Relaxed surfaces of WMo3 (Fm-3m)

Miller indices refer to the conventional cell with roughly a = 6.3 Å. A slab's termination, or an adsorbate's site, needn't be the most stable one. Unless it was free, the lattice is the bulk crystal's, which may come from another functional.

A (210) slab (48 Mo and 16 W atoms), relaxed in r2SCAN:
64
Lattice="6.3106 0 0 0 14.111 0 0 0 26.0288" pbc="T T F"
W 0 4.084 7.614
Mo 3.155 4.086 7.59
Mo 1.571 2.145 8.151
Mo 4.739 2.145 8.151
Mo 1.58 9.049 8.223
Mo 4.731 9.049 8.223
Mo 0 7.139 8.771
W 3.155 7.121 8.813
W 0 0.027 8.917
Mo 3.155 0.029 8.906
Mo 1.574 4.938 9.468
Mo 4.737 4.938 9.468
Mo 1.572 12.024 9.49
Mo 4.738 12.024 9.49
W 0 9.891 10.148
Mo 3.155 9.901 10.134
Mo 0 2.803 10.243
W 3.155 2.806 10.232
Mo 1.575 0.689 10.92
Mo 4.735 0.689 10.92
Mo 1.581 7.748 10.891
Mo 4.73 7.748 10.891
W 0 5.635 11.593
Mo 3.155 5.631 11.591
Mo 0 12.669 11.602
W 3.155 12.669 11.594
Mo 1.58 3.52 12.33
Mo 4.731 3.52 12.33
Mo 1.577 10.581 12.294
Mo 4.734 10.581 12.294
W 0 1.401 13.036
Mo 3.155 1.403 13.035
Mo 0 8.475 12.994
W 3.155 8.476 12.993
Mo 1.576 6.358 13.699
Mo 4.735 6.358 13.699
Mo 1.579 13.408 13.735
Mo 4.732 13.408 13.735
Mo 0 4.247 14.437
W 3.155 4.243 14.436
W 0 11.319 14.435
Mo 3.155 11.319 14.427
Mo 1.574 2.129 15.137
Mo 4.736 2.129 15.137
Mo 1.58 9.189 15.108
Mo 4.73 9.189 15.108
W 0 7.072 15.797
Mo 3.155 7.074 15.786
Mo 0 14.088 15.895
W 3.155 14.097 15.881
Mo 1.583 11.965 16.539
Mo 4.727 11.965 16.539
Mo 1.581 4.94 16.561
Mo 4.729 4.94 16.561
Mo 0 9.848 17.123
W 3.155 9.85 17.112
W 0 2.756 17.216
Mo 3.155 2.738 17.257
Mo 1.575 0.829 17.806
Mo 4.735 0.829 17.806
Mo 1.584 7.733 17.877
Mo 4.727 7.733 17.877
Mo 0 5.792 18.439
W 3.155 5.793 18.415
